Relaxed structures: P-3m1 CaMg2N2(0001) on R-3 CrGeTe3(0001)

4 cells of CaMg2N2(0001) on 1 of CrGeTe3(0001), with [2-1-10] along [2-1-10]; the film is strained by −2.4% and −2.4% in the plane and +1.9% along its normal. The learned potential PET-MAD placed the film on the substrate, for up to three pairs of terminations. DFT then relaxed up to 6 Å on each side of the interface, with the rest of the substrate held and the rest of the film rigid, and the same atoms of each slab alone.

The interface (12 Ca, 8 Cr, 8 Ge, 24 Mg, 24 N and 24 Te atoms), relaxed in r2SCAN+rVV10:
100
Lattice="6.8752 0 0 3.4376 5.9541 0 0 0 57.6" pbc="T T F"
Te 2.152 0.202 6.808
Te 5.625 1.763 6.808
Te 2.536 3.99 6.808
Ge 6.875 3.969 7.343
Cr 3.438 1.985 8.512
Cr 0 0 8.556
Ge 6.875 3.969 9.725
Te 4.688 0.222 10.26
Te 1.286 1.783 10.26
Te 4.339 3.949 10.26
Te 5.974 2.005 13.739
Te 9.027 4.171 13.739
Te 5.625 5.732 13.739
Ge 3.438 1.985 14.274
Cr 0 0 15.443
Cr 6.875 3.969 15.487
Ge 3.438 1.985 16.656
Te 7.777 1.964 17.191
Te 4.688 4.191 17.191
Te 8.161 5.753 17.191
Te 2.536 0.02 20.67
Te 5.59 2.186 20.67
Te 2.187 3.748 20.67
Ge 0 0 21.204
Cr 3.438 1.985 22.418
Cr 6.875 3.969 22.374
Ge 0 0 23.587
Te 8.126 2.207 24.122
Te 4.723 3.768 24.122
Te 7.777 5.934 24.122
Te 2.19 0.152 27.588
Te 5.657 1.822 27.59
Te 2.478 3.992 27.591
Ge 6.879 3.974 28.381
Cr 3.441 1.987 29.24
Cr 0.005 0.005 29.274
Ge 6.88 3.975 30.83
Te 4.769 0.341 30.976
Te 1.353 1.672 30.975
Te 4.21 3.957 30.974
Mg 5.19 1.043 33.976
Mg 1.761 1.069 33.976
Mg 3.499 4.025 33.977
Mg 6.921 4.032 33.997
N 3.483 2.045 34.719
N 6.907 2.047 34.709
N 5.209 5.035 34.708
N 8.646 5.011 34.711
Ca 0.046 0.062 36.24
Ca 3.483 0.066 36.25
Ca 1.769 3.038 36.249
Ca 5.199 3.037 36.249
N 1.766 1.056 37.929
N 5.203 1.056 37.929
N 3.485 4.032 37.929
N 6.922 4.033 37.929
Mg 3.485 2.048 38.479
Mg 6.922 2.047 38.476
Mg 5.203 5.025 38.477
Mg 8.642 5.025 38.476
Mg 1.766 1.056 40.222
Mg 5.204 1.056 40.222
Mg 3.485 4.032 40.222
Mg 6.922 4.032 40.222
N 3.485 2.048 40.795
N 6.922 2.048 40.795
N 5.203 5.025 40.795
N 8.641 5.025 40.795
Ca 0.047 0.063 42.43
Ca 3.485 0.063 42.43
Ca 1.766 3.04 42.43
Ca 5.204 3.04 42.43
N 1.766 1.056 44.067
N 5.203 1.056 44.067
N 3.484 4.032 44.067
N 6.922 4.032 44.067
Mg 3.484 2.048 44.639
Mg 6.922 2.048 44.639
Mg 5.203 5.025 44.639
Mg 8.641 5.025 44.639
Mg 1.767 1.056 46.37
Mg 5.204 1.056 46.37
Mg 3.486 4.033 46.37
Mg 6.923 4.033 46.37
N 3.486 2.049 46.925
N 6.923 2.049 46.925
N 5.205 5.026 46.925
N 8.642 5.026 46.925
Ca 0.055 0.059 48.575
Ca 3.492 0.059 48.575
Ca 1.773 3.036 48.575
Ca 5.211 3.036 48.575
N 1.767 1.055 50.187
N 5.205 1.055 50.187
N 3.486 4.032 50.187
N 6.923 4.032 50.187
Mg 3.485 2.047 50.805
Mg 6.923 2.047 50.805
Mg 5.204 5.024 50.805
Mg 8.642 5.024 50.805

The strained slab of P-3m1 CaMg2N2(0001) alone (12 Ca, 24 Mg and 24 N atoms), relaxed in r2SCAN+rVV10:
60
Lattice="6.8752 0 0 3.4376 5.9541 0 0 0 30.24" pbc="T T F"
Mg 1.769 1.059 6.749
Mg 5.207 1.059 6.75
Mg 3.488 4.036 6.749
Mg 6.925 4.037 6.75
N 3.488 2.052 7.375
N 6.926 2.052 7.375
N 5.207 5.029 7.375
N 8.644 5.029 7.375
Ca 0.051 0.067 8.975
Ca 3.489 0.067 8.976
Ca 1.77 3.044 8.975
Ca 5.207 3.044 8.975
N 1.77 1.059 10.603
N 5.207 1.059 10.603
N 3.488 4.036 10.603
N 6.926 4.036 10.603
Mg 3.488 2.051 11.177
Mg 6.926 2.051 11.177
Mg 5.207 5.028 11.177
Mg 8.645 5.028 11.177
Mg 1.77 1.059 12.909
Mg 5.207 1.059 12.909
Mg 3.488 4.036 12.909
Mg 6.926 4.036 12.909
N 3.488 2.051 13.482
N 6.926 2.051 13.482
N 5.207 5.028 13.482
N 8.645 5.028 13.482
Ca 0.051 0.067 15.118
Ca 3.488 0.067 15.118
Ca 1.77 3.044 15.118
Ca 5.207 3.044 15.118
N 1.769 1.059 16.755
N 5.207 1.059 16.755
N 3.488 4.036 16.755
N 6.926 4.036 16.755
Mg 3.488 2.051 17.327
Mg 6.926 2.051 17.327
Mg 5.207 5.028 17.327
Mg 8.644 5.028 17.327
Mg 1.77 1.059 19.057
Mg 5.208 1.059 19.057
Mg 3.489 4.036 19.057
Mg 6.927 4.036 19.057
N 3.489 2.052 19.613
N 6.927 2.052 19.613
N 5.208 5.029 19.613
N 8.646 5.029 19.613
Ca 0.058 0.063 21.262
Ca 3.496 0.063 21.262
Ca 1.777 3.04 21.262
Ca 5.215 3.04 21.262
N 1.771 1.059 22.875
N 5.208 1.059 22.875
N 3.49 4.036 22.875
N 6.927 4.036 22.875
Mg 3.489 2.05 23.493
Mg 6.926 2.05 23.493
Mg 5.208 5.027 23.493
Mg 8.645 5.027 23.493
